Relaxed point defects in RuSi (P213)

Each is one defect in a periodic cell, named by the atoms that it adds and removes. Nearby atoms may have rearranged, and its site needn't be the most stable one. Unless it was free, the lattice is the bulk crystal's, which may come from another functional.

He in place of one Ru atom (HeRu35Si36, charge -2), loosely relaxed in r2SCAN:
72
Lattice="0 -4.7053 -9.4105 -9.4105 0 4.7053 -4.7053 9.4105 0" pbc="T T T"
Ru -5.279 2.92 -7.634
Si -2.721 -2.773 -7.484
Si -5.046 5.177 -6.707
Si -5.151 -4.3 -6.625
Si -5.117 0.408 -6.627
Ru -7.62 -0.566 -6.474
Ru -2.899 -0.565 -6.494
Ru -7.623 4.146 -6.481
Ru -1.775 -2.928 -5.266
Ru -11.191 1.767 -5.251
Ru -6.526 -2.887 -5.202
Ru -6.499 1.781 -5.241
Si -4.286 2.783 -5.152
Si -4.298 -1.928 -5.118
Si -9.003 2.767 -5.109
Si -8.934 -2.005 -5.046
He -8.944 -4.274 -4.273
Si -11.332 -0.454 -4.281
Si -6.641 -0.414 -4.27
Si -1.927 -0.409 -4.29
Si -6.635 4.289 -4.301
Si -11.407 4.353 -4.227
Ru -4.117 5.267 -4.151
Ru -8.841 0.556 -4.118
Ru -4.123 0.574 -4.144
Ru -8.843 5.279 -4.141
Ru -9.907 -1.837 -2.873
Ru -5.262 -1.788 -2.906
Ru -9.97 2.92 -2.913
Ru -5.257 2.915 -2.916
Ru -5.273 7.607 -2.918
Si -7.525 -2.832 -2.833
Si -7.463 1.947 -2.763
Si -2.766 1.949 -2.751
Si -12.193 1.985 -2.772
Si -7.467 6.647 -2.772
Si -9.813 0.391 -1.921
Si -5.117 0.403 -1.936
Si -9.811 5.127 -1.931
Si -5.103 5.122 -1.945
Ru -7.592 -0.555 -1.771
Ru -2.913 -0.574 -1.783
Ru -7.607 4.144 -1.79
Ru -12.275 4.207 -1.822
Ru -2.908 4.161 -1.788
Ru -11.189 1.783 -0.573
Ru -6.481 1.79 -0.556
Ru -1.768 1.761 -0.575
Ru -11.176 6.505 -0.553
Ru -6.485 6.477 -0.567
Si -8.975 -1.942 -0.407
Si -8.99 2.762 -0.41
Si -4.278 2.772 -0.404
Si -8.981 7.465 -0.396
Si -4.29 7.466 -0.399
Si -6.622 -0.422 0.425
Si -11.322 4.298 0.407
Si -6.634 4.279 0.416
Si -6.639 9.002 0.418
Ru -8.825 0.562 0.577
Ru -4.134 0.569 0.572
Ru -8.825 5.255 0.571
Ru -4.132 5.263 0.582
Ru -9.978 2.907 1.785
Ru -5.266 2.902 1.803
Ru -9.946 7.6 1.802
Si -7.471 1.922 1.989
Si -12.161 6.648 1.951
Si -7.463 6.648 1.956
Si -9.807 0.396 2.78
Si -9.819 5.101 2.781
Ru -12.333 8.826 2.942

He in place of one Ru atom (HeRu35Si36, charge -2), loosely relaxed in HSE06:
72
Lattice="0 -4.7053 -9.4105 -9.4105 0 4.7053 -4.7053 9.4105 0" pbc="T T T"
Ru -5.3 2.916 -7.638
Si -2.72 -2.774 -7.483
Si -5.039 5.168 -6.706
Si -5.146 -4.295 -6.636
Si -5.119 0.406 -6.634
Ru -7.639 -0.578 -6.462
Ru -2.919 -0.58 -6.486
Ru -7.637 4.133 -6.478
Ru -1.762 -2.939 -5.28
Ru -11.185 1.762 -5.266
Ru -6.508 -2.885 -5.212
Ru -6.489 1.775 -5.248
Si -4.286 2.776 -5.15
Si -4.299 -1.933 -5.113
Si -9.01 2.761 -5.114
Si -8.932 -2.031 -5.034
Si -11.34 -0.449 -4.283
Si -6.647 -0.412 -4.272
Si -1.938 -0.406 -4.294
Si -6.638 4.291 -4.312
Si -11.387 4.359 -4.239
He -8.835 -4.268 -4.132
Ru -8.839 0.562 -4.11
Ru -4.121 0.58 -4.133
Ru -8.835 5.287 -4.135
Ru -4.111 5.277 -4.141
Ru -9.915 -1.825 -2.878
Ru -5.266 -1.78 -2.91
Ru -9.973 2.93 -2.927
Ru -5.266 2.926 -2.926
Ru -5.284 7.62 -2.933
Si -7.521 -2.83 -2.823
Si -12.188 1.988 -2.779
Si -7.464 1.951 -2.764
Si -2.763 1.954 -2.753
Si -7.465 6.653 -2.771
Si -9.814 0.388 -1.926
Si -5.114 0.402 -1.939
Si -9.813 5.127 -1.935
Si -5.103 5.121 -1.949
Ru -7.604 -0.567 -1.768
Ru -2.924 -0.583 -1.776
Ru -7.624 4.135 -1.779
Ru -12.277 4.196 -1.805
Ru -2.921 4.154 -1.777
Ru -11.185 1.772 -0.588
Ru -6.474 1.784 -0.572
Ru -1.765 1.759 -0.593
Ru -11.169 6.501 -0.561
Ru -6.48 6.471 -0.584
Si -8.979 -1.945 -0.408
Si -8.994 2.755 -0.41
Si -4.284 2.77 -0.4
Si -8.983 7.463 -0.396
Si -4.305 7.479 -0.391
Si -6.626 -0.415 0.414
Si -11.328 4.301 0.405
Si -6.643 4.286 0.411
Si -6.616 9.016 0.401
Ru -8.823 0.566 0.582
Ru -4.124 0.577 0.575
Ru -8.824 5.265 0.583
Ru -4.131 5.273 0.584
Ru -9.985 2.913 1.772
Ru -5.282 2.912 1.789
Ru -9.952 7.616 1.788
Si -12.158 6.653 1.949
Si -7.477 1.924 1.991
Si -7.464 6.649 1.956
Si -9.796 0.385 2.798
Si -9.823 5.091 2.781
Ru -12.341 8.808 2.937

He in place of one Ru atom (HeRu35Si36, charge -1, atomic moments summing to 0.9 μB), loosely relaxed in HSE06:
72
Lattice="0 -4.7053 -9.4105 -9.4105 0 4.7053 -4.7053 9.4105 0" pbc="T T T"
Ru -5.29 2.919 -7.635
Si -2.716 -2.772 -7.48
Si -5.044 5.161 -6.682
Si -5.138 -4.291 -6.64
Si -5.115 0.412 -6.64
Ru -7.629 -0.578 -6.466
Ru -2.908 -0.573 -6.494
Ru -7.63 4.137 -6.476
Ru -1.761 -2.931 -5.276
Ru -11.178 1.759 -5.265
Ru -6.501 -2.888 -5.214
Ru -6.485 1.774 -5.249
Si -4.279 2.779 -5.156
Si -4.291 -1.923 -5.117
Si -9.003 2.765 -5.116
Si -8.925 -2.018 -5.038
Si -11.332 -0.45 -4.279
Si -6.636 -0.414 -4.279
Si -1.929 -0.408 -4.296
Si -6.633 4.291 -4.309
Si -11.374 4.354 -4.242
He -8.843 -4.258 -4.127
Ru -8.829 0.565 -4.111
Ru -4.111 0.585 -4.139
Ru -8.829 5.29 -4.134
Ru -4.108 5.279 -4.138
Ru -9.907 -1.821 -2.87
Ru -5.256 -1.773 -2.911
Ru -9.97 2.931 -2.926
Ru -5.26 2.93 -2.929
Ru -5.276 7.624 -2.931
Si -7.504 -2.831 -2.825
Si -7.455 1.946 -2.766
Si -12.182 1.985 -2.775
Si -2.754 1.953 -2.753
Si -7.462 6.651 -2.768
Si -9.804 0.4 -1.93
Si -5.103 0.414 -1.944
Si -9.803 5.131 -1.936
Si -5.1 5.123 -1.946
Ru -7.593 -0.57 -1.772
Ru -2.912 -0.575 -1.78
Ru -7.616 4.132 -1.779
Ru -12.268 4.2 -1.8
Ru -2.912 4.154 -1.779
Ru -11.176 1.773 -0.587
Ru -6.47 1.782 -0.573
Ru -1.754 1.765 -0.583
Ru -11.165 6.501 -0.562
Ru -6.48 6.474 -0.581
Si -8.969 -1.939 -0.406
Si -8.988 2.761 -0.41
Si -4.275 2.771 -0.405
Si -8.978 7.471 -0.399
Si -4.3 7.478 -0.393
Si -6.62 -0.416 0.419
Si -11.323 4.307 0.418
Si -6.64 4.289 0.416
Si -6.615 9.014 0.408
Ru -8.813 0.568 0.584
Ru -4.117 0.578 0.575
Ru -8.821 5.269 0.582
Ru -4.124 5.277 0.582
Ru -9.978 2.915 1.773
Ru -5.272 2.916 1.785
Ru -9.948 7.617 1.79
Si -7.465 1.923 1.988
Si -12.151 6.65 1.953
Si -7.462 6.651 1.957
Si -9.792 0.396 2.795
Si -9.813 5.097 2.779
Ru -12.338 8.811 2.949
